Relaxed structures: amorphous SiO2/HfO2 with an oxide layer of 50% Nb and 50% Pm

Each slab has the added oxide between SiO2 below and HfO2 above. Learned potentials melted, quenched and relaxed it. DFT then relaxed only its middle, for up to 12 steps.

A slab (Hf24Nb4O112Pm4Si24), relaxed in r2SCAN:
168
Lattice="10.5 0 0 0 10.5 0 0 0 30" pbc="T T F"
O 1.498 8.148 5.367
O 4.139 8.991 5.496
O 9.318 9.075 5.468
O 6.758 9.815 5.736
O 3.448 6.298 5.787
Si 2.994 7.885 5.97
Si 0.307 8.926 6.158
O 0.81 10.486 6.261
Si 5.265 9.789 6.422
Si 8.231 9.89 6.395
O 5.073 0.924 6.597
O 8.931 0.849 6.786
O 4.364 3.748 6.827
O 0.397 2.699 7.039
Si 3.603 5.219 7.047
Si 0.012 1.104 7.149
Si 4.455 2.186 7.434
O 2.082 4.79 7.478
O 2.952 1.601 7.632
O 2.825 8.132 7.577
O 10.45 8.149 7.576
O 5.263 8.869 7.8
O 8.076 9.159 7.828
Si 1.056 3.74 8.148
O 4.382 6.175 8.155
O 8.307 6.559 8.247
Si 4.171 7.804 8.436
Si 9.045 8.014 8.406
O 0.596 0.721 8.647
O 5.297 2.321 8.833
O 6.665 4.502 8.948
Si 2.056 1.378 8.965
O 10.365 4.466 8.954
O 1.797 2.932 9.373
Si 7.564 5.735 9.419
Si 5.62 3.63 9.877
O 9.246 8.4 9.961
O 2.731 0.533 10.15
O 6.716 6.927 10.093
O 4.096 7.64 10.051
O 4.506 4.788 10.37
Si 10.11 4.971 10.456
O 8.496 5.027 10.564
O 0.142 6.426 10.787
Si 4.259 6.285 11.027
O 6.188 3.042 11.271
O 0.971 9.36 11.276
Si 1.947 0.116 11.513
O 0.06 3.893 11.608
Si 6.757 7.408 11.642
Nb 10.046 8.165 11.663
O 2.857 6.34 11.849
O 6.55 9.001 11.759
O 1.039 1.398 11.967
O 5.426 6.605 12.161
O 8.218 7.062 12.275
O 7.2 0.955 12.415
Si 1.093 2.935 12.413
O 2.633 3.497 12.577
O 9.017 9.52 12.583
O 3.084 10.201 12.578
Si 6.62 2.443 12.751
Si 7.449 9.923 12.752
O 0.659 7.322 13.076
Si 2.175 6.803 13.225
O 7.79 3.259 13.496
Pm 8.816 5.249 13.632
O 5.362 2.292 13.791
O 0.794 3.264 14.031
O 3.045 7.938 14.061
Si 2.981 9.589 14.068
Si 2.333 3.928 14.154
O 2.377 5.558 14.276
O 6.922 9.564 14.259
O 1.6 10.064 14.713
O 7.293 6.383 14.937
O 4.291 10.066 14.891
O 10.183 5.77 15.174
O 3.276 3.382 15.31
Si 5.827 9.878 15.392
Nb 5 2.438 15.75
O 6.193 0.803 16.06
O 9.627 0.122 16.17
O 6.348 3.479 16.157
Pm 8.31 1.957 16.488
Pm 3.229 6.669 16.501
O 5.839 8.644 16.46
Nb 0.892 10.242 16.526
Nb 6.85 6.953 16.571
O 1.783 1.219 16.943
O 5.378 5.931 16.854
O 1.666 5.278 17.033
O 1.891 8.585 17.014
O 9.094 3.975 17.073
Hf 10.18 5.709 17.072
O 8.746 7.262 17.177
O 4.353 2.357 17.569
Pm 1.92 3.219 18.173
O 10.259 2.003 18.622
O 7.329 2.096 18.613
O 3.666 7.336 18.721
O 0.209 9.836 18.663
O 0.228 7.275 18.782
O 6.912 7.333 18.757
O 3.788 4.535 18.862
O 7.165 4.648 18.931
O 7.159 9.794 18.878
Hf 5.498 3.442 18.964
O 0.059 4.646 18.979
Hf 8.881 8.457 19.022
O 3.684 9.871 18.951
Hf 1.933 8.57 19.15
Hf 8.91 3.428 19.266
Hf 5.357 8.614 19.287
O 2.021 1.828 20.062
Hf 0.119 0.785 20.232
O 5.3 1.876 20.232
Hf 7.205 0.741 20.298
Hf 3.601 0.713 20.433
Hf 3.609 5.878 20.375
Hf 7.074 6.01 20.421
Hf 0.257 5.983 20.451
O 8.84 7.155 20.489
O 1.965 7.185 20.617
O 8.868 1.919 20.709
O 5.326 7.177 20.692
O 8.979 9.878 20.688
O 5.421 4.6 20.819
O 1.835 9.889 20.809
O 1.914 4.699 20.872
O 8.875 4.682 20.902
O 5.46 9.9 20.864
O 0.155 0.543 22.506
O 3.64 0.536 22.5
O 7.16 0.538 22.505
O 0.157 5.792 22.501
O 3.657 5.788 22.504
O 7.138 5.791 22.506
O 0.151 3.269 22.703
O 3.65 3.259 22.687
O 7.145 3.265 22.693
O 0.155 8.515 22.693
O 3.654 8.511 22.695
O 7.157 8.515 22.703
Hf 1.903 4.383 22.984
Hf 5.395 4.385 22.988
Hf 8.898 4.38 22.986
Hf 1.904 9.633 22.986
Hf 5.403 9.626 22.985
Hf 8.907 9.634 22.992
Hf 0.151 1.797 24.089
Hf 3.647 1.796 24.081
Hf 7.148 1.799 24.084
Hf 0.155 7.049 24.083
Hf 3.652 7.045 24.088
Hf 7.152 7.044 24.09
O 5.398 0.504 24.448
O 1.899 0.505 24.461
O 8.905 0.506 24.463
O 1.905 2.947 24.512
O 5.395 2.945 24.512
O 8.894 2.946 24.511
O 1.905 5.755 24.455
O 5.398 5.753 24.466
O 8.9 5.755 24.452
O 1.902 8.197 24.514
O 5.402 8.195 24.515
O 8.908 8.195 24.515

A slab (Hf24Nb4O112Pm4Si24), relaxed in r2SCAN:
168
Lattice="10.5 0 0 0 10.5 0 0 0 30" pbc="T T F"
O 9.98 6.447 5.323
O 8.835 9.25 5.344
O 1.002 4.284 5.669
O 8.344 1.584 5.751
Si 9.176 7.733 5.962
O 4.013 0.08 6.125
O 3.7 4.014 6.087
O 8.813 4.104 6.065
O 5.351 8.254 6.118
O 2.123 1.965 6.19
Si 10.143 5.045 6.164
O 7.734 7.048 6.154
Si 8.335 0.041 6.273
O 6.27 3.27 6.335
Si 2.203 3.553 6.495
O 1.362 9.98 6.549
Si 7.845 2.907 6.586
O 6.756 10.362 6.612
O 5.545 5.747 6.705
Si 5.262 9.753 6.741
Si 2.582 0.539 6.777
Si 6.294 7.138 6.835
Si 5.084 4.227 6.903
O 10.095 8.07 7.258
O 9.394 0.018 7.528
Si 0.196 9.522 7.614
O 10.331 5.324 7.766
O 1.98 3.914 8.083
O 7.871 2.614 8.201
O 4.989 9.603 8.328
O 2.798 0.661 8.377
O 6.611 7.559 8.382
O 4.756 4.007 8.473
Si 0.583 4.335 8.813
O 10.26 2.956 8.985
O 0.914 9.46 9.063
Si 6.286 9.015 9.159
O 7.309 10.324 9.214
Si 7.567 1.465 9.457
Si 1.955 0.082 9.618
Si 4.208 4.295 9.969
O 3.693 5.858 10.04
O 0.925 5.114 10.173
O 0.987 1.093 10.375
O 6.266 1.881 10.369
Si 10.339 2.185 10.429
O 8.86 1.557 10.478
O 2.929 3.392 10.497
O 6.042 8.439 10.639
O 3.018 10.078 10.695
O 5.233 4.186 11.226
Si 1.708 4.172 11.261
O 7.091 5.942 11.51
Si 3.362 6.418 11.534
O 0.472 3.153 11.647
O 2.465 7.733 11.581
Si 6.266 7.326 11.795
Si 6.336 1.935 12.035
Si 2.766 9.255 12.046
Si 6.445 4.623 12.246
O 4.777 6.79 12.229
O 7.115 0.473 12.273
O 7.32 3.247 12.292
O 2.463 5.219 12.291
O 1.449 9.755 12.838
O 7.092 8.084 12.943
O 4.091 9.434 12.933
O 5.185 1.926 13.149
O 9.373 9.549 13.392
Nb 7.525 9.839 13.625
O 6.095 5.006 13.798
O 0.404 7.498 13.771
Si 0.363 9.148 13.87
Si 4.408 9.07 14.49
O 8.696 5.41 14.574
O 3.851 7.58 14.757
O 5.976 9.471 14.765
O 7.971 0.782 14.887
Nb 10.393 6.113 14.915
O 1.335 4.981 15.064
Pm 4.691 1.779 15.415
O 0.627 9.574 15.372
Hf 3.516 5.726 15.535
O 3.648 10.123 15.452
Nb 7.049 5.016 15.581
O 6.827 3.236 15.804
O 3.505 3.698 15.804
O 9.642 2.875 16.265
O 5.462 5.874 16.275
Nb 8.207 1.718 16.469
O 10.151 6.793 16.565
Pm 1.381 3.19 16.801
Pm 2.072 9.312 16.919
O 2.584 6.557 16.956
O 6.261 1.179 17.066
O 2.551 1.203 17.247
O 7.91 5.479 17.289
O 9.074 0.42 17.462
O 0.947 4.924 18.501
Hf 9.625 6.346 18.521
Pm 6.002 6.495 18.519
O 3.985 7.861 18.732
O 7.939 2.47 18.772
O 4.16 5.166 18.804
O 0.785 7.592 18.842
O 8.1 7.622 18.82
O 0.929 10.289 18.849
Hf 6.047 1.291 19.019
O 0.774 2.326 18.974
O 4.29 2.497 18.952
Hf 2.518 6.311 19.035
Hf 9.62 0.991 19.294
Hf 2.66 1.112 19.304
O 4.536 10.479 19.287
O 7.419 10.484 19.659
O 9.393 4.892 20.007
O 6.266 4.895 20.197
Hf 7.818 3.663 20.43
Hf 0.766 3.81 20.355
Hf 4.324 3.889 20.361
Hf 0.828 8.905 20.431
Hf 4.174 8.874 20.434
Hf 7.984 8.768 20.466
O 2.458 4.915 20.614
O 2.531 10.103 20.728
O 9.66 10.075 20.678
O 6.058 7.942 20.761
O 2.542 2.43 20.877
O 6.107 2.388 20.867
O 9.564 2.413 20.909
O 2.557 7.562 20.861
O 9.654 7.572 20.93
O 0.824 3.555 22.54
O 4.322 3.554 22.544
O 7.827 3.558 22.546
O 0.829 8.805 22.553
O 4.338 8.808 22.551
O 7.833 8.809 22.556
O 0.829 1.031 22.735
O 4.329 1.032 22.741
O 7.829 1.035 22.747
O 0.829 6.284 22.739
O 4.329 6.284 22.739
O 7.828 6.285 22.746
Hf 2.578 2.149 23.025
Hf 6.078 2.15 23.032
Hf 9.58 2.15 23.029
Hf 2.579 7.4 23.034
Hf 6.08 7.401 23.038
Hf 9.58 7.404 23.039
Hf 0.826 4.813 24.123
Hf 4.325 4.814 24.125
Hf 7.827 4.815 24.13
Hf 0.831 10.068 24.131
Hf 4.33 10.066 24.133
Hf 7.83 10.067 24.137
O 2.575 3.525 24.494
O 6.076 3.524 24.499
O 9.578 3.526 24.497
O 2.582 8.775 24.502
O 6.081 8.777 24.507
O 9.581 8.777 24.511
O 2.577 0.717 24.556
O 6.077 0.717 24.561
O 9.584 0.718 24.558
O 2.578 5.964 24.554
O 6.074 5.964 24.561
O 9.579 5.965 24.559

A slab (Hf24Nb4O112Pm4Si24), relaxed in r2SCAN:
168
Lattice="10.5 0 0 0 10.5 0 0 0 30" pbc="T T F"
O 6.786 10.088 5.478
O 1.712 0.873 5.606
O 9.535 0.22 5.683
O 4.285 0.281 5.671
O 4.627 8.132 5.737
O 7.779 2.079 6.037
O 3.583 2.873 6.03
O 4.343 5.45 5.985
O 2.183 6.984 6.053
Si 5.308 9.598 6.088
Si 8.001 0.454 6.216
Si 3.167 1.306 6.239
Si 0.483 0.132 6.418
Si 3.774 6.914 6.449
O 9.868 6.897 6.362
O 8.024 4.979 6.629
O 0.832 9.074 6.691
Si 4.42 4.039 6.813
Si 0.841 7.464 6.84
Si 7.532 3.424 6.961
O 5.934 3.531 7.019
Si 8.569 6.41 7.252
O 7.524 7.674 7.493
O 5.565 9.463 7.685
O 7.997 10.326 7.745
O 3.092 1.121 7.844
O 0.487 0.898 7.865
O 3.866 6.94 8.093
Si 7.041 9.083 8.247
O 8.294 2.97 8.312
O 3.903 4.361 8.327
O 1.005 6.893 8.364
Si 1.804 0.98 8.809
O 9.058 6.115 8.762
Si 3.947 5.738 9.2
Si 10.457 6.387 9.499
O 2.086 10.11 9.649
O 6.946 9.146 9.832
O 1.655 2.173 9.87
Si 8.084 2.786 9.939
O 5.24 6.063 10.146
O 0.414 5.067 10.333
O 2.78 5.751 10.289
O 9.4 1.937 10.393
O 7.986 4.297 10.526
O 10.365 7.66 10.491
O 6.861 1.979 10.703
O 4.376 9.347 10.786
Si 2.897 9.907 11.033
Si 5.986 9.313 11.121
Si 1.739 5.082 11.294
O 10.204 10.098 11.359
Si 1.88 2.096 11.466
Si 9.706 1.09 11.732
Si 5.399 6.468 11.736
Si 0.276 8.645 11.664
O 2.921 0.88 11.78
O 2.309 3.609 11.852
O 6.279 7.889 11.887
O 1.927 8.859 11.891
Si 7.755 4.578 12.114
O 6.358 10.45 12.15
Si 6.961 1.621 12.387
O 0.536 1.854 12.365
O 6.382 5.382 12.412
O 9.043 5.496 12.547
O 4.118 6.775 12.607
O 8.481 0.961 12.714
O 1.434 5.777 12.693
O 7.663 3.174 12.847
O 10.278 7.966 13.05
O 5.671 1.869 13.457
Si 9.536 6.593 13.629
Pm 2.477 7.469 14.018
Pm 6.283 8.514 14.316
O 4.242 9.943 14.33
Pm 1.333 4.014 14.393
O 8.187 7.054 14.428
Nb 4.457 1.2 14.767
O 10.4 6.035 14.852
O 7.764 9.953 14.888
O 2.761 2.018 15.035
O 2.788 5.373 15.257
O 4.565 7.354 15.328
O 10.172 1.514 15.801
O 8.393 4.717 16.169
O 2.054 7.905 16.211
Hf 8.947 10.34 16.301
O 5.223 1.227 16.44
O 0.489 3.932 16.435
Nb 8.655 6.746 16.397
O 9.766 8.336 16.428
O 7.093 7.794 16.545
O 7.864 1.574 16.611
Nb 3.862 6.243 16.578
Nb 9.168 3.071 16.702
O 5.147 4.942 16.972
Pm 1.561 1.372 17.27
Hf 0.998 8.355 17.797
O 10.104 6.26 17.869
O 10.444 10.23 17.938
Hf 6.494 1.26 18.136
O 2.369 6.24 18.148
O 4.703 7.25 18.106
O 2.462 9.839 18.115
O 7.81 9.951 18.107
O 2.475 3.254 18.196
O 10.265 2.759 18.293
O 7.818 3.243 18.272
Hf 0.999 4.696 18.415
O 7.532 6.396 18.398
Hf 6.329 4.645 18.635
Hf 6.34 8.369 18.688
O 5.316 10.204 18.72
O 5.348 2.727 18.908
O 10.144 8.196 19.608
Hf 3.605 3.179 19.837
Hf 9.018 6.476 19.817
Hf 3.624 6.658 19.847
Hf 3.58 9.863 19.78
Hf 9.181 10.037 19.771
O 10.134 4.73 19.94
O 4.825 4.987 19.887
Hf 9.033 2.851 19.955
O 7.557 1.257 20.091
O 2.89 1.272 20.171
O 2.322 8.237 20.224
O 7.657 8.285 20.25
O 10.122 1.19 20.274
O 7.58 4.712 20.346
O 2.289 4.787 20.28
O 4.935 8.236 20.254
O 3.499 3.012 21.944
O 8.75 3.008 21.941
O 3.499 6.511 21.943
O 8.748 6.507 21.941
O 3.499 10.009 21.943
O 8.748 10.007 21.942
O 0.97 3.008 22.14
O 6.221 3.007 22.138
O 0.971 6.51 22.138
O 6.22 6.508 22.136
O 0.971 10.01 22.139
O 6.22 10.008 22.137
Hf 2.083 1.259 22.427
Hf 7.333 1.258 22.423
Hf 2.084 4.761 22.427
Hf 7.334 4.758 22.423
Hf 2.085 8.26 22.426
Hf 7.333 8.259 22.424
Hf 4.748 3.008 23.529
Hf 9.996 3.007 23.527
Hf 4.747 6.507 23.527
Hf 9.996 6.507 23.527
Hf 4.747 10.007 23.528
Hf 9.997 10.007 23.528
O 3.45 1.261 23.901
O 5.892 1.258 23.95
O 8.699 1.261 23.899
O 0.64 4.758 23.949
O 3.45 4.765 23.903
O 5.892 4.757 23.949
O 8.7 4.76 23.9
O 3.45 8.261 23.902
O 5.893 8.257 23.947
O 8.699 8.259 23.899
O 0.641 1.257 23.951
O 0.641 8.258 23.951

A slab (Hf24Nb4O112Pm4Si24), relaxed in r2SCAN:
168
Lattice="10.5 0 0 0 10.5 0 0 0 29" pbc="T T F"
O 10.209 9.089 5.047
O 7.659 10.104 5.037
O 9.969 1.146 5.134
O 5.078 9.391 5.112
O 5.818 1.536 5.152
O 4.571 6.675 5.228
O 2.568 8.235 5.247
O 1.618 2.688 5.397
Si 6.171 0 5.613
O 4.926 4.071 5.598
O 2.42 5.132 5.638
Si 9.177 10.267 5.567
Si 4.148 8.184 5.701
O 7.561 3.459 5.786
Si 1.2 8.951 5.761
O 1.77 10.483 5.773
Si 0.911 1.338 5.903
Si 6.017 2.934 5.991
Si 4.015 5.354 6.016
Si 1.333 4.062 6.232
O 10.188 4.301 6.238
Si 8.727 3.839 6.876
O 0.701 8.116 7.065
O 6.209 0.022 7.243
O 9.097 10.41 7.207
O 4.386 8.223 7.324
O 0.667 1.459 7.503
O 5.759 2.565 7.562
O 4.184 5.686 7.625
O 8.077 5.046 7.737
O 8.884 2.545 7.849
O 1.819 3.884 7.753
Si 9.695 1.157 8.093
Si 5.887 1.155 8.352
Si 4.749 7.035 8.384
O 6.361 6.863 8.594
Si 0.97 7.788 8.6
O 4.418 0.891 8.942
O 1.272 6.19 8.915
Si 7.369 5.67 9.067
O 2.12 8.762 9.149
Si 1.501 4.587 9.172
O 10.128 8.162 9.391
O 7.004 1.108 9.525
O 0.276 3.6 9.598
O 9.896 1.092 9.717
O 1.904 1.235 9.681
O 4.149 7.435 9.866
O 8.566 6.196 10.015
O 6.544 4.701 10.082
Si 3.405 0.928 10.171
Si 0.603 2.108 10.211
O 2.598 4.344 10.36
Si 3.072 8.521 10.427
Si 9.28 7.495 10.591
Si 7.503 1.721 10.948
O 8.433 3.078 10.911
O 3.633 9.973 10.915
O 8.216 8.603 11.09
O 3.69 2.059 11.274
Si 7.119 3.977 11.446
Si 2.619 3.248 11.593
O 1.127 2.532 11.702
O 6.28 2.548 11.692
O 10.283 7.107 11.842
O 2.229 8.103 11.757
O 8.11 0.607 11.921
O 10.424 9.662 12.029
Si 8.765 9.662 12.209
Si 0.742 8.285 12.468
O 7.27 4.83 12.771
O 3.117 3.869 12.965
O 8.338 9.2 13.664
O 1.024 8.407 14.041
Pm 3.058 10.014 14.169
O 1.753 1.391 14.258
O 4.426 1.509 14.513
Nb 3.568 3.204 14.709
O 1.898 4.906 15.008
Pm 7.276 4.873 14.993
O 5.046 4.111 15.125
O 5.07 9.282 15.143
O 9.639 5.883 15.317
Pm 9.389 8.385 15.406
Pm 6.496 1.044 15.562
O 10.221 0.014 15.797
Nb 0.991 1.261 15.937
O 10.449 2.962 15.968
Nb 0.453 4.763 16.021
O 7.147 6.951 16.012
O 7.62 2.945 16.112
O 4.249 6.73 16.343
O 7.573 9.755 16.322
O 2.439 10.325 16.26
O 2.647 2.835 16.36
Nb 5.556 7.996 16.381
O 1.34 5.173 17.777
O 6.614 1.206 17.921
O 9.25 4.835 17.869
O 9.246 8.207 17.882
O 4.189 8.592 17.899
O 1.362 1.324 18.046
O 6.717 4.869 18.013
O 1.621 8.248 18.032
O 3.973 1.28 18.101
O 9.119 1.286 18.084
Hf 8.043 3.066 18.149
O 6.643 8.194 18.134
O 3.862 4.742 18.161
Hf 2.977 6.616 18.155
Hf 8.056 10.048 18.264
Hf 2.781 10.09 18.299
Hf 2.91 2.977 18.389
Hf 8.029 6.509 18.359
Hf 0.175 4.851 19.534
Hf 0.221 8.258 19.506
Hf 0.039 1.297 19.584
Hf 5.421 1.291 19.574
Hf 5.413 4.792 19.55
O 9.562 3.121 19.693
O 4.325 6.654 19.657
Hf 5.362 8.417 19.678
O 9.569 9.962 19.725
O 9.537 6.543 19.775
O 4.348 3.022 19.877
O 6.856 3.024 19.904
O 1.582 3.158 19.935
O 4.243 10.078 19.905
O 1.63 6.506 19.966
O 6.857 6.515 20.034
O 1.559 10.06 19.972
O 6.834 10.052 19.979
O 0.458 1.303 21.664
O 5.709 1.305 21.668
O 0.463 4.806 21.666
O 5.712 4.803 21.667
O 0.461 8.307 21.667
O 5.712 8.306 21.668
O 2.987 1.305 21.866
O 8.237 1.304 21.863
O 2.99 4.803 21.864
O 8.24 4.804 21.861
O 2.99 8.305 21.864
O 8.238 8.304 21.871
Hf 1.876 10.053 22.149
Hf 1.876 3.054 22.151
Hf 7.125 3.054 22.15
Hf 1.878 6.554 22.15
Hf 7.127 6.554 22.152
Hf 7.126 10.054 22.153
Hf 4.461 1.304 23.255
Hf 9.713 1.303 23.251
Hf 4.464 4.802 23.254
Hf 9.712 4.803 23.252
Hf 4.463 8.304 23.253
Hf 9.716 8.303 23.255
O 0.508 3.053 23.621
O 5.759 3.053 23.624
O 0.51 6.555 23.623
O 5.76 6.552 23.625
O 0.511 10.055 23.624
O 5.76 10.056 23.626
O 3.317 3.054 23.679
O 8.568 3.054 23.674
O 3.32 6.555 23.676
O 8.569 6.551 23.678
O 3.318 10.054 23.677
O 8.57 10.056 23.679

A slab (Hf24Nb4O112Pm4Si24), relaxed in r2SCAN:
168
Lattice="10.5 0 0 0 10.5 0 0 0 30" pbc="T T F"
O 7.376 3.233 5.229
O 6.539 0.26 5.637
Si 7.037 1.801 6.014
O 9.09 5.178 6.13
O 6.461 5.6 6.183
Si 7.638 4.477 6.27
O 8.537 1.467 6.542
O 4.227 7.091 6.643
O 10.352 9.984 6.599
O 6.605 8.215 6.702
O 0.634 2.072 6.823
O 5.668 2.308 6.754
O 10.481 7.232 6.858
Si 6.073 9.755 6.854
Si 5.798 6.813 7.012
O 4.453 9.65 6.991
Si 9.944 0.983 7.129
O 2.06 8.692 7.124
O 3.15 3.108 7.219
O 0.946 4.693 7.231
Si 10.15 5.696 7.255
Si 0.469 8.68 7.375
Si 3.575 8.362 7.461
Si 1.544 3.213 7.56
O 7.687 3.846 7.768
Si 4.573 2.698 7.88
O 6.627 10.364 8.27
O 5.784 6.479 8.62
O 9.738 0.863 8.729
O 9.519 5.755 8.748
O 4.537 1.378 8.836
O 5.279 3.87 8.795
O 3.736 7.984 9.05
O 0.088 8.867 8.957
O 1.504 2.949 9.148
Si 6.876 3.673 9.153
Si 5.978 0.838 9.401
O 6.953 2.119 9.656
Si 4.611 6.825 9.737
Si 10.13 10.155 9.797
O 3.634 5.554 9.967
O 7.683 4.583 10.234
Si 9.085 5.431 10.25
Si 0.97 3.427 10.622
O 10.423 4.66 10.749
O 9.005 9.454 10.748
O 5.909 10.412 10.704
O 0.803 0.041 10.869
O 8.798 6.765 11.129
O 5.014 7.362 11.221
O 2.395 3.633 11.342
Si 3.254 4.982 11.433
O 0.188 2.354 11.534
Si 9.366 8.164 11.723
O 0.441 7.965 12.011
Si 0.69 0.975 12.187
O 2.257 6.004 12.174
Si 5.844 0.087 12.303
O 4.585 4.724 12.29
O 4.697 1.193 12.522
Si 4.492 7.926 12.673
O 2.925 8.382 12.747
O 7.299 0.482 12.902
Si 1.656 7.33 12.902
O 2.049 1.157 13.038
O 5.411 9.207 13.017
O 8.66 8.668 13.102
O 9.947 0.602 13.245
Si 3.565 1.483 13.635
Si 8.548 10.215 13.588
O 4.695 6.872 13.889
O 3.735 3.036 14.096
Nb 4.599 4.968 14.226
O 1.193 6.897 14.361
O 6.213 4.65 14.905
O 3.844 0.683 15.013
O 8.945 2.748 15.125
O 8.435 10.258 15.195
O 0.751 10.316 15.292
Nb 10.38 1.677 15.434
O 1.165 3.001 15.659
O 3.425 4.983 15.728
Pm 1.077 5.403 16.018
O 6.489 8.28 16.214
Pm 3.562 2.655 16.411
Pm 7.678 4.027 16.579
Pm 4.32 9.464 16.621
O 2.214 8.324 16.917
Nb 7.699 9.432 16.851
O 6.274 0.187 17
O 5.837 2.762 17.036
O 9.539 5.663 16.995
Nb 0.913 9.647 16.993
O 9.949 1.103 17.116
O 2.382 0.645 17.245
O 9.662 8.732 17.204
O 1.568 5.049 18.376
Hf 6.046 1.586 18.624
O 8.014 2.669 18.593
O 4.406 7.918 18.61
O 7.57 7.984 18.57
O 7.976 0.05 18.724
O 7.505 5.368 18.653
Hf 9.334 6.785 18.657
O 4.38 0.08 18.762
O 4.051 2.547 18.755
O 0.838 2.462 18.875
O 4.392 5.383 18.868
O 0.75 7.454 18.985
O 0.754 10.301 18.959
Hf 2.675 6.667 19.074
Hf 2.497 1.303 19.242
Hf 9.589 1.421 19.194
Hf 5.986 6.669 19.218
Hf 7.852 4.042 20.248
Hf 0.887 4.071 20.17
O 6.084 2.939 20.252
Hf 4.29 3.962 20.317
O 9.614 5.425 20.301
Hf 4.378 9.316 20.333
Hf 7.741 9.333 20.35
Hf 0.704 8.956 20.447
O 2.633 8.141 20.502
O 9.36 8.101 20.462
O 9.569 2.93 20.593
O 6.048 8.103 20.636
O 6.093 0.173 20.733
O 2.539 2.914 20.659
O 2.642 0.123 20.825
O 9.526 0.149 20.815
O 6.108 5.422 20.822
O 2.537 5.474 20.754
O 0.828 4.29 22.435
O 4.322 4.291 22.434
O 7.825 4.295 22.429
O 0.822 9.541 22.432
O 4.331 9.542 22.43
O 7.821 9.543 22.432
O 0.824 1.566 22.632
O 4.327 1.566 22.625
O 7.825 1.571 22.616
O 0.827 6.816 22.627
O 4.325 6.818 22.623
O 7.824 6.819 22.625
Hf 2.574 0.453 22.915
Hf 6.077 0.451 22.914
Hf 9.572 0.453 22.916
Hf 2.575 5.701 22.92
Hf 6.074 5.703 22.915
Hf 9.574 5.704 22.915
Hf 0.825 3.039 24.019
Hf 4.327 3.035 24.017
Hf 7.824 3.037 24.011
Hf 0.825 8.287 24.015
Hf 4.326 8.287 24.015
Hf 7.824 8.288 24.016
O 2.576 1.888 24.443
O 6.079 1.886 24.44
O 9.57 1.889 24.442
O 2.574 4.329 24.393
O 6.073 4.328 24.385
O 9.573 4.331 24.386
O 2.576 7.139 24.443
O 6.073 7.137 24.442
O 9.574 7.139 24.441
O 2.575 9.58 24.384
O 6.074 9.579 24.39
O 9.569 9.58 24.387
